Relaxed structures from a DFT study of these cases:
- Al on Zn's site with added H near the interface of amorphous HfO2 on amorphous InGaZn4O7
- Al on Zn's site near the interface of amorphous HfO2 on amorphous InGaZn4O7

They can include metastable forms and reference structures, such as a clean host or a free molecule. Learned potentials proposed many of the starting structures, and made any amorphous part.

A periodic cell (Ga11HHf40In11O157Zn44, net moment 1 μB), relaxed in r2SCAN:
264
Lattice="11 0 0 0 11 0 0 0 26.5684" pbc="T T T"
O 4.381 8.598 0.14
O 10.948 7.084 0.526
O 2.946 6.454 0.66
In 1.476 2.481 0.843
O 6.767 8.951 0.916
O 9.725 9.46 0.87
Zn 0.162 10.755 1.049
Zn 7.311 7.086 1.075
O 6.164 5.526 1.308
Zn 5.899 1.77 1.418
O 1.281 4.443 1.474
Zn 2.857 8.341 1.46
O 1.853 9.934 1.528
O 5.162 10.957 1.519
In 8 10.491 1.566
O 10.853 1.545 2.013
Zn 4.422 5.998 1.973
Zn 10.182 7.886 2.148
Zn 3.325 0.035 2.168
O 7.791 1.414 2.309
O 2.627 1.835 2.478
Zn 5.521 9.137 2.504
O 5.399 3.213 2.572
O 8.897 4.101 2.644
Zn 6.918 4.342 2.685
O 8.43 7.207 2.737
Ga 9.293 2.337 2.759
O 4.235 7.782 2.881
Zn 1.482 5.153 3.21
O 3.45 5.394 3.603
O 0.121 6.514 3.602
O 7.072 9.94 3.572
Zn 0.978 1.818 3.692
In 3.747 3.19 3.745
O 10.205 9.166 3.947
O 4.025 10.566 4.019
In 9.059 5.669 4.091
Zn 8.149 8.54 4.29
Zn 5.829 0.247 4.365
O 9.953 1.867 4.505
O 1.728 3.486 4.462
O 7.1 4.873 4.605
Ga 3.615 7.021 4.618
O 2.188 8.363 4.574
Ga 0.401 7.951 4.737
Zn 10.131 10.924 4.717
O 5.061 2.043 5.034
O 1.293 0.312 5.121
Ga 2.76 10.03 5.171
Zn 6.385 3.363 5.481
O 8.279 7.194 5.643
O 5.074 7.389 5.689
O 10.064 4.969 5.83
Zn 1.072 4.741 5.892
Zn 9.578 3.087 6.078
Zn 6.531 6.134 6.082
O 2.448 6.106 6.217
O 9.235 10.682 6.441
O 6.103 10.832 6.364
O 0.13 7.823 6.548
Ga 1.325 1.516 6.557
Zn 5.413 8.976 6.728
Zn 4.746 1.292 6.776
O 7.793 2.455 6.759
O 0.5 3.084 6.92
O 5.36 4.502 6.871
O 3.324 9.487 6.893
Ga 7.704 0.553 7.01
H 10.229 0.492 7.269
In 9.451 6.542 7.312
O 2.905 1.144 7.392
Zn 3.728 5.302 7.482
Zn 2.037 7.684 7.51
Zn 10.411 9.39 7.485
O 0.137 0.555 7.727
O 7.627 5.543 7.959
In 6.601 3.669 8.421
O 6.366 8.364 8.352
Ga 2.687 10.481 8.448
O 5.257 2.016 8.515
Zn 0.675 3.934 8.727
O 10.682 5.583 8.733
O 1.276 9.238 8.66
O 7.68 0.306 8.815
O 3.441 6.962 8.842
O 9.413 8.347 8.806
O 2.637 4.176 8.875
Zn 3.365 2.399 9.212
Zn 4.659 8.368 9.444
Ga 0.281 1.021 9.563
In 6.753 6.481 9.607
O 4.177 10.251 9.605
Zn 5.735 0.553 9.675
O 2.074 0.8 9.815
In 7.724 9.361 9.819
O 10.716 2.688 9.87
O 5.332 4.936 10.018
O 7.366 3.175 10.434
In 3.274 5.553 10.448
In 10.964 8.983 10.378
O 10.116 10.922 10.381
Zn 8.223 1.401 10.482
Ga 10.293 5.964 10.462
O 8.442 6.171 10.888
O 6.062 8.026 10.864
O 4.088 2.119 11.048
O 0.606 7.13 11.03
O 6.902 0.001 11.146
Zn 5.567 3.411 11.367
In 3.339 0.009 11.544
O 8.966 8.906 11.525
Zn 8.412 4.328 11.657
Zn 10.754 2.712 11.835
O 10.409 4.624 11.754
O 1.584 9.806 11.891
O 2.28 4.617 12.078
O 3.727 6.901 12.116
Zn 2.092 7.974 12.186
O 9.082 1.642 12.316
Zn 9.4 10.677 12.261
Zn 2.743 2.695 12.398
Zn 8.308 7.419 12.563
Ga 5.18 7.969 12.576
O 4.704 9.754 12.604
O 1.017 1.84 12.972
Zn 6.366 10.803 12.986
Zn 0.574 5.481 13.089
O 5.139 4.037 13.176
O 6.554 7.048 13.428
O 3.705 0.958 13.468
O 8.177 4.135 13.579
Zn 3.486 5.151 13.608
Zn 1.04 10.897 13.704
O 6.538 1.641 13.811
O 1.388 7.151 13.778
Ga 8.264 2.305 13.893
O 9.552 6.693 13.897
O 10.211 10.004 13.883
Zn 6.473 5.11 13.99
Zn 10.746 8.154 14.346
O 7.164 9.601 14.299
O 2.945 3.23 14.393
O 10.928 4.287 14.639
Zn 4.072 10.28 14.618
Hf 4.796 2.259 14.689
O 4.519 8.229 14.741
O 2.173 9.741 14.875
Hf 1.135 2.714 14.995
O 9.321 1.547 15.196
Hf 9.274 5.276 15.345
O 3.099 5.774 15.435
Hf 2.581 7.732 15.427
Hf 8.745 10.342 15.384
Hf 6.508 7.862 15.539
O 0.985 0.877 15.611
O 7.259 5.91 15.623
O 4.755 0.703 16.026
O 5.097 3.785 16.043
O 8.471 8.36 16.122
O 8.191 3.77 16.235
O 0.647 7.949 16.165
O 7.529 0.479 16.544
O 10.252 10.009 16.628
O 1.834 3.332 16.814
Hf 1.311 10.29 16.874
O 5.365 6.575 17.02
O 5.878 9.113 17.024
Hf 3.384 4.657 17.124
O 9.81 6.032 17.13
Hf 8.726 2.08 17.234
O 2.901 8.795 17.19
Hf 6.596 4.724 17.382
Hf 10.101 8.036 17.474
Hf 5.84 0.082 17.671
O 1.946 0.708 18.091
O 10.244 3.521 18.067
Hf 4.464 7.933 18.196
O 10.152 1.036 18.298
O 7.235 2.872 18.338
O 2.964 6.243 18.323
Hf 0.903 2.313 18.517
O 4.879 4.278 18.505
O 0.334 9.391 18.649
O 7.675 5.822 18.746
O 8.746 8.666 18.92
O 7.49 0.294 19.006
O 4.724 9.886 18.974
O 5.082 1.494 19.211
O 2.305 3.805 19.227
Hf 9.559 5.115 19.188
O 0.267 6.835 19.314
Hf 9.352 10.606 19.567
O 5.619 7.416 19.834
Hf 4.178 3.23 20.088
Hf 1.827 5.67 20.093
Hf 7.198 1.986 20.323
Hf 7.648 7.683 20.293
O 8.639 3.635 20.385
Hf 1.061 8.772 20.382
O 0.62 1.995 20.517
O 2.736 7.566 20.633
O 2.383 10.312 20.564
Hf 4.344 10.969 20.564
O 10.935 4.667 20.738
O 8.974 1.117 20.85
O 8.966 6.399 20.941
O 5.886 3.412 21.112
O 10.865 10.34 21.054
O 3.322 1.67 21.186
O 3.567 5 21.196
O 8.335 9.511 21.285
O 6.152 0.511 21.433
Hf 10.003 2.737 21.568
Hf 4.675 7.362 21.672
Hf 1.571 0.716 21.84
O 4.693 9.433 21.893
O 10.944 7.974 22.056
O 6.694 7.975 22.159
O 1.394 5.923 22.313
Hf 10.202 5.887 22.475
O 5.737 5.871 22.646
O 7.84 2.519 22.669
Hf 6.577 10.027 22.716
Hf 9.869 9.856 22.842
O 10.827 1.139 22.948
O 1.718 3.234 22.949
Hf 6.531 4.054 22.976
O 1.629 9.707 22.998
Hf 2.94 4.659 23.141
O 10.288 3.929 23.205
O 8.262 5.468 23.441
O 3.56 7.266 23.367
Hf 1.531 7.696 23.453
O 4.611 3.466 23.63
O 8.268 10.87 23.562
O 2.358 0.978 23.78
O 8.826 8.244 23.769
Hf 7.092 7.061 24.088
O 5.71 0.577 24.23
Hf 0.524 2.454 24.488
O 10.949 6.702 24.46
O 6.045 8.875 24.507
Hf 7.745 1.493 24.653
O 10.767 9.658 24.73
Hf 4.053 1.864 24.847
Zn 9.123 4.128 24.901
O 2.45 5.654 24.86
O 7.169 3.561 24.976
Hf 1.83 10.413 24.991
O 9.531 2.077 25.109
O 5.586 6.099 25.256
O 2.133 8.395 25.28
Hf 3.896 7.143 25.478
O 2.383 2.898 25.58
Hf 9.844 8.073 25.625
O 10.968 4.089 25.736
O 3.649 0.006 25.766
O 8.18 6.983 25.898
O 0.809 0.857 26.048
Hf 5.545 10.165 26.064
O 7.274 0.37 26.313
Zn 5.89 4.379 26.266
O 5.095 2.58 26.375
Hf 1.09 5.608 26.405

A periodic cell (Ga11HHf40In11O157Zn44, charge -1), relaxed in r2SCAN:
264
Lattice="11 0 0 0 11 0 0 0 26.5684" pbc="T T T"
O 4.369 8.578 0.124
O 2.926 6.438 0.648
O 10.934 7.081 0.555
In 1.471 2.492 0.804
O 6.751 8.93 0.909
O 9.697 9.462 0.892
Zn 0.127 10.762 1.031
Zn 7.327 7.073 1.112
O 6.162 5.512 1.313
Zn 5.895 1.752 1.402
O 1.264 4.444 1.445
Zn 2.839 8.33 1.442
O 1.842 9.932 1.438
O 5.158 10.94 1.508
In 7.965 10.474 1.582
O 10.851 1.551 1.999
Zn 4.413 5.989 1.955
Zn 3.309 0.025 2.112
Zn 10.153 7.898 2.179
O 7.795 1.409 2.301
O 2.625 1.833 2.431
Zn 5.513 9.105 2.504
O 5.406 3.194 2.566
O 8.893 4.095 2.667
Zn 6.919 4.331 2.689
Ga 9.294 2.33 2.76
O 8.412 7.223 2.777
O 4.213 7.764 2.863
Zn 1.466 5.135 3.193
O 3.449 5.37 3.579
O 0.111 6.47 3.641
O 7.027 9.921 3.569
Zn 0.985 1.806 3.676
In 3.738 3.171 3.717
O 10.256 9.136 3.904
O 3.975 10.557 3.973
In 9.038 5.682 4.112
Zn 5.769 0.199 4.38
O 1.716 3.482 4.414
O 9.958 1.849 4.497
O 2.183 8.332 4.542
Zn 8.201 8.678 4.461
O 7.082 4.862 4.61
Ga 3.594 6.991 4.606
Zn 10.149 10.912 4.695
Ga 0.405 7.918 4.757
O 1.262 0.266 5.042
O 5.033 2.03 5.017
Ga 2.736 10.006 5.142
Zn 6.373 3.333 5.459
O 8.281 7.175 5.659
O 5.045 7.358 5.687
Zn 1.048 4.649 5.894
O 10.046 4.926 5.85
Zn 9.565 3.028 6.098
Zn 6.518 6.126 6.08
O 8.871 10.357 6.054
O 2.382 6.068 6.167
O 5.989 10.805 6.376
Ga 1.196 1.32 6.597
O 0.104 7.911 6.568
O 7.763 2.393 6.696
Zn 4.699 1.301 6.774
O 5.332 4.467 6.847
Zn 5.313 8.931 6.804
Ga 7.673 0.475 6.896
O 0.472 2.964 6.908
O 3.276 9.452 6.858
O 2.87 1.09 7.315
In 9.467 6.543 7.311
Zn 10.18 9.548 7.319
Zn 3.698 5.295 7.423
Zn 2.021 7.677 7.509
O 0.098 0.269 7.649
O 7.6 5.54 7.939
In 6.556 3.677 8.414
O 6.258 8.338 8.42
Ga 2.7 10.454 8.448
O 5.222 2.024 8.515
O 7.722 0.272 8.707
Zn 0.571 3.806 8.738
O 10.671 5.527 8.714
O 3.501 6.881 8.695
O 9.374 8.384 8.704
O 1.498 9.08 8.847
O 2.551 4.151 8.87
Zn 3.31 2.387 9.234
Ga 0.241 0.938 9.38
Zn 5.818 0.573 9.646
In 6.748 6.498 9.594
Zn 4.566 8.332 9.64
O 4.236 10.281 9.59
O 2.053 0.796 9.725
O 10.375 2.517 9.679
In 7.727 9.379 9.81
O 5.335 4.947 10.017
In 10.917 8.927 10.239
Zn 8.448 1.479 10.274
O 7.36 3.161 10.383
In 3.271 5.582 10.365
O 10.157 10.871 10.354
Ga 10.303 5.902 10.451
O 8.459 6.092 10.85
O 0.573 7.111 10.998
O 6.346 8.057 10.951
O 7.059 0.077 11.089
O 4.095 2.144 11.065
H 1.494 2.754 11.075
Zn 5.585 3.4 11.351
O 3.805 7.426 11.447
In 3.375 0.093 11.511
O 9.028 8.874 11.481
Zn 8.487 4.238 11.618
O 10.498 4.554 11.719
Zn 10.929 2.605 11.756
O 1.639 9.925 11.914
Zn 2.084 8.058 12.007
O 9.161 1.69 12.237
O 2.468 4.932 12.191
Zn 9.395 10.688 12.192
Zn 2.59 2.816 12.329
Zn 8.229 7.405 12.459
Ga 5.203 8.088 12.532
O 4.812 9.883 12.524
Zn 6.461 10.854 12.92
Zn 0.649 5.554 13.019
O 5.186 4.039 13.167
O 0.864 1.74 13.363
O 6.464 7.042 13.435
O 3.708 0.98 13.486
O 8.227 4.14 13.553
O 1.435 7.314 13.649
Zn 1.026 10.829 13.594
O 6.566 1.662 13.767
Ga 8.311 2.299 13.806
Zn 3.567 5.06 13.796
O 9.507 6.71 13.819
O 10.186 10.014 13.841
Zn 6.522 5.097 13.994
Zn 10.704 8.16 14.248
O 2.924 3.232 14.324
O 7.184 9.603 14.273
Hf 4.811 2.278 14.636
O 4.453 8.341 14.616
Zn 4.066 10.356 14.602
O 0.021 4.42 14.656
O 2.082 10.012 15.042
O 9.276 1.508 15.146
Hf 1.107 2.8 15.086
Hf 9.301 5.328 15.314
O 3.101 5.918 15.448
Hf 2.52 7.85 15.355
Hf 8.766 10.336 15.374
Hf 6.524 7.886 15.496
O 7.283 5.934 15.616
O 4.801 0.772 16.024
O 5.131 3.862 15.973
O 0.595 7.823 16.049
O 8.464 8.36 16.125
O 8.266 3.793 16.21
O 0.731 1.329 16.345
O 7.598 0.429 16.616
O 10.316 9.987 16.58
O 2.017 3.495 16.84
O 5.334 6.559 16.983
O 5.845 9.124 16.959
Hf 1.328 10.408 17.013
Hf 3.498 4.813 17.142
O 9.797 6.033 17.133
Hf 8.829 2.079 17.182
O 2.878 8.785 17.164
Hf 6.65 4.682 17.351
Hf 10.142 8.032 17.445
Hf 5.858 0.097 17.671
O 10.293 3.507 18.046
Hf 4.47 7.951 18.16
O 2.142 0.656 18.313
O 7.275 2.795 18.266
O 10.11 0.985 18.375
Hf 0.995 2.283 18.379
O 3.021 6.293 18.443
O 4.939 4.255 18.499
O 0.427 9.329 18.608
O 7.675 5.788 18.731
O 8.791 8.625 18.932
O 4.716 9.887 18.944
O 7.411 0.203 19.088
O 5.1 1.496 19.216
Hf 9.577 5.1 19.166
O 2.297 3.788 19.288
O 0.266 6.791 19.31
Hf 9.288 10.594 19.603
O 5.606 7.418 19.821
Hf 4.171 3.213 20.073
Hf 1.807 5.631 20.146
Hf 7.178 1.967 20.31
O 8.643 3.593 20.34
Hf 7.646 7.657 20.286
Hf 1.042 8.743 20.404
O 0.606 1.963 20.456
O 2.386 10.258 20.649
Hf 4.334 10.95 20.555
O 10.914 4.652 20.743
O 2.66 7.529 20.787
O 8.93 1.094 20.889
O 8.939 6.354 20.941
O 10.834 10.298 21.039
O 5.884 3.404 21.104
O 3.33 1.653 21.177
O 3.568 4.974 21.241
O 8.31 9.476 21.304
O 6.121 0.507 21.457
Hf 10.023 2.709 21.517
Hf 4.672 7.313 21.674
Hf 1.556 0.735 21.809
O 4.712 9.395 21.86
O 10.928 7.903 22.049
O 6.696 7.926 22.159
O 1.371 5.833 22.351
Hf 10.17 5.856 22.486
O 7.806 2.498 22.685
O 5.736 5.843 22.664
Hf 6.588 9.989 22.689
O 10.811 1.107 22.933
O 1.678 3.126 22.877
Hf 9.903 9.821 22.872
Hf 6.504 4.018 22.986
O 1.48 9.666 23.028
O 10.27 3.884 23.187
Hf 2.893 4.555 23.153
O 3.59 7.299 23.391
Hf 1.553 7.64 23.426
O 8.261 5.438 23.464
O 4.593 3.412 23.617
O 8.273 10.833 23.561
O 2.37 0.902 23.763
O 8.846 8.203 23.773
Hf 7.09 7.039 24.098
O 5.702 0.555 24.244
Hf 0.483 2.423 24.469
O 10.959 6.691 24.483
O 6.065 8.86 24.499
Hf 7.734 1.458 24.635
Hf 4.041 1.809 24.841
O 2.449 5.633 24.836
O 10.705 9.695 24.809
Zn 9.101 4.098 24.895
O 7.145 3.528 24.992
Hf 1.796 10.377 25.003
O 9.515 2.055 25.116
O 5.584 6.076 25.266
O 2.103 8.359 25.268
O 2.36 2.897 25.505
Hf 3.893 7.117 25.471
Hf 9.836 8.062 25.647
O 10.955 4.081 25.715
O 3.632 10.976 25.774
O 8.169 6.975 25.916
O 0.803 0.867 26.041
Hf 5.542 10.142 26.057
O 7.26 0.36 26.319
Zn 5.873 4.353 26.277
O 5.042 2.569 26.383
Hf 1.067 5.62 26.377

A periodic cell (Ga11HHf40In11O157Zn44, charge -1), relaxed in r2SCAN:
264
Lattice="11 0 0 0 11 0 0 0 26.5684" pbc="T T T"
O 4.379 8.601 0.138
O 10.94 7.097 0.552
O 2.943 6.455 0.666
In 1.447 2.493 0.857
O 6.765 8.944 0.91
O 9.702 9.473 0.869
Zn 7.341 7.085 1.118
Zn 0.134 10.764 1.058
O 6.173 5.526 1.317
Zn 5.901 1.771 1.424
O 1.861 9.949 1.421
O 1.271 4.457 1.477
Zn 2.857 8.346 1.463
O 5.167 10.958 1.52
In 7.979 10.485 1.596
O 10.846 1.542 2.038
Zn 4.425 5.992 1.972
Zn 3.314 0.042 2.129
Zn 10.154 7.902 2.178
O 7.793 1.415 2.329
O 2.614 1.838 2.478
Zn 5.534 9.109 2.509
O 5.39 3.22 2.567
O 8.901 4.098 2.673
Zn 6.922 4.338 2.698
Ga 9.292 2.334 2.803
O 8.42 7.228 2.783
O 4.228 7.776 2.873
Zn 1.466 5.152 3.222
O 3.448 5.39 3.599
O 0.112 6.486 3.646
O 7.043 9.926 3.574
Zn 0.981 1.82 3.733
In 3.736 3.189 3.743
O 10.267 9.162 3.884
O 3.97 10.565 3.976
In 9.042 5.684 4.126
Zn 5.768 0.228 4.347
O 1.716 3.506 4.442
O 9.967 1.86 4.535
Zn 8.223 8.695 4.489
O 7.094 4.85 4.613
Ga 3.603 7.011 4.614
O 2.187 8.342 4.553
Zn 10.169 10.919 4.735
Ga 0.401 7.942 4.753
O 5.023 2.047 5.03
O 1.267 0.28 5.11
Ga 2.743 10.018 5.162
Zn 6.394 3.323 5.484
O 8.274 7.171 5.667
O 5.056 7.347 5.688
Zn 1.048 4.674 5.912
O 10.051 4.936 5.865
Zn 6.538 6.113 6.095
O 8.927 10.325 6.094
Zn 9.565 3.038 6.164
O 2.405 6.078 6.223
O 5.995 10.807 6.315
O 0.089 7.916 6.553
Ga 1.191 1.343 6.67
O 7.762 2.349 6.696
Zn 5.384 8.95 6.722
Zn 4.7 1.289 6.783
Ga 7.686 0.43 6.889
O 5.396 4.489 6.867
O 3.32 9.47 6.86
O 0.475 3 6.955
In 9.473 6.57 7.328
O 2.869 1.117 7.382
Zn 10.268 9.568 7.42
Zn 3.757 5.296 7.458
Zn 2 7.624 7.522
O 0.092 0.341 7.751
O 7.674 5.466 7.975
O 6.371 8.243 8.294
In 6.577 3.626 8.445
O 5.228 1.999 8.526
Ga 2.694 10.406 8.456
O 7.58 0.085 8.664
Zn 0.754 3.97 8.702
O 10.697 5.568 8.737
O 2.729 4.18 8.806
O 3.498 6.906 8.812
O 9.443 8.366 8.762
O 1.452 9.04 8.771
H 9.409 2.064 9.208
Zn 3.24 2.318 9.22
Zn 4.67 8.331 9.404
Ga 0.237 1.05 9.483
Zn 5.802 0.486 9.585
In 6.747 6.439 9.573
O 4.264 10.211 9.562
O 2.093 0.612 9.796
In 7.743 9.301 9.797
O 5.328 4.935 10.021
O 0.628 2.707 10.116
Zn 8.333 1.444 10.266
In 0.025 8.965 10.335
In 3.287 5.522 10.424
O 7.26 3.167 10.479
Ga 10.274 5.93 10.467
O 10.25 10.879 10.452
O 6.11 8.022 10.821
O 8.425 6.149 10.87
O 7.03 0.062 11.086
O 3.988 2.145 11.06
O 0.555 7.102 11.083
Zn 5.506 3.371 11.371
In 3.344 -0.001 11.502
O 8.965 8.882 11.507
Zn 8.366 4.289 11.644
O 10.353 4.579 11.742
Zn 10.753 2.666 11.83
O 1.631 9.778 11.957
O 2.264 4.67 12.09
O 3.748 6.922 12.055
Zn 2.104 7.945 12.175
Zn 9.362 10.688 12.205
O 9.094 1.67 12.289
Zn 2.627 2.718 12.346
Zn 8.303 7.404 12.534
Ga 5.201 7.985 12.508
O 4.759 9.772 12.543
Zn 6.406 10.831 12.904
O 1 1.82 13.06
Zn 0.537 5.495 13.057
O 5.122 4.045 13.178
O 6.538 7.063 13.413
O 3.721 0.933 13.467
O 8.164 4.151 13.588
Zn 3.468 5.136 13.62
Zn 1.04 10.88 13.675
O 6.533 1.648 13.785
Ga 8.261 2.311 13.846
O 1.381 7.16 13.783
O 9.55 6.7 13.879
O 10.189 10.025 13.861
Zn 6.457 5.117 13.985
Zn 10.736 8.177 14.307
O 7.139 9.626 14.286
O 2.933 3.226 14.379
O 10.927 4.308 14.646
Zn 4.076 10.29 14.59
Hf 4.782 2.256 14.659
O 4.491 8.268 14.735
O 2.157 9.792 14.919
Hf 1.123 2.725 15.009
O 9.286 1.561 15.184
Hf 9.265 5.29 15.333
O 3.098 5.801 15.435
Hf 2.561 7.76 15.418
Hf 8.729 10.366 15.354
Hf 6.489 7.882 15.513
O 7.247 5.93 15.613
O 0.93 0.926 15.706
O 4.758 0.73 16.035
O 5.1 3.799 16.031
O 8.449 8.374 16.1
O 0.621 7.98 16.152
O 8.196 3.796 16.254
O 7.527 0.481 16.556
O 10.216 10.029 16.627
O 1.864 3.348 16.833
Hf 1.282 10.305 16.886
O 5.35 6.571 17.017
O 5.861 9.115 17.015
Hf 3.403 4.672 17.109
O 9.8 6.049 17.126
Hf 8.731 2.087 17.22
O 2.875 8.777 17.209
Hf 6.592 4.726 17.373
Hf 10.061 8.058 17.444
Hf 5.832 0.086 17.665
O 1.953 0.69 18.134
O 10.255 3.529 18.063
Hf 4.454 7.932 18.192
O 10.14 1.045 18.312
O 7.23 2.856 18.329
O 2.967 6.23 18.345
Hf 0.913 2.306 18.515
O 4.88 4.267 18.508
O 0.293 9.396 18.652
O 7.671 5.817 18.751
O 8.725 8.659 18.919
O 7.475 0.274 19.021
O 4.716 9.883 18.973
O 5.077 1.49 19.221
Hf 9.558 5.112 19.185
O 2.297 3.786 19.267
O 0.281 6.838 19.343
Hf 9.344 10.602 19.567
O 5.612 7.413 19.836
Hf 4.174 3.223 20.09
Hf 1.831 5.663 20.102
Hf 7.192 1.977 20.315
Hf 7.642 7.673 20.295
O 8.637 3.626 20.375
Hf 1.043 8.754 20.374
O 0.615 1.984 20.523
O 2.728 7.564 20.649
O 2.377 10.292 20.581
Hf 4.336 10.959 20.567
O 10.926 4.663 20.744
O 8.965 1.109 20.856
O 8.965 6.393 20.944
O 5.885 3.403 21.117
O 10.86 10.329 21.061
O 3.318 1.656 21.199
O 3.578 5.008 21.205
O 8.333 9.502 21.294
O 6.146 0.505 21.439
Hf 9.997 2.729 21.568
Hf 4.672 7.353 21.674
Hf 1.565 0.702 21.847
O 4.693 9.425 21.897
O 10.94 7.971 22.067
O 6.692 7.965 22.163
O 1.391 5.919 22.324
Hf 10.205 5.88 22.475
O 7.845 2.52 22.677
O 5.735 5.865 22.656
Hf 6.579 10.02 22.715
Hf 9.87 9.852 22.854
O 10.822 1.139 22.951
O 1.73 3.24 22.966
Hf 6.531 4.047 22.98
O 1.619 9.711 23.027
Hf 2.95 4.667 23.149
O 10.291 3.924 23.206
O 8.266 5.467 23.445
O 3.558 7.261 23.375
Hf 1.53 7.698 23.46
O 4.614 3.462 23.638
O 8.267 10.869 23.567
O 2.336 0.977 23.803
O 8.822 8.246 23.785
Hf 7.093 7.057 24.1
O 5.713 0.575 24.239
Hf 0.53 2.45 24.491
O 10.95 6.705 24.478
O 6.046 8.872 24.509
Hf 7.744 1.49 24.661
O 10.758 9.662 24.749
Hf 4.045 1.866 24.858
Zn 9.128 4.125 24.901
O 2.452 5.649 24.872
O 7.171 3.561 24.981
Hf 1.823 10.41 25.03
O 9.531 2.079 25.111
O 5.584 6.096 25.264
O 2.128 8.385 25.289
Hf 3.895 7.142 25.484
O 2.385 2.891 25.601
Hf 9.836 8.078 25.645
O 10.972 4.091 25.741
O 3.654 0.009 25.771
O 8.176 6.977 25.913
O 0.793 0.868 26.06
Hf 5.552 10.165 26.067
O 7.278 0.373 26.327
Zn 5.897 4.38 26.275
O 5.101 2.581 26.378
Hf 1.081 5.624 26.41
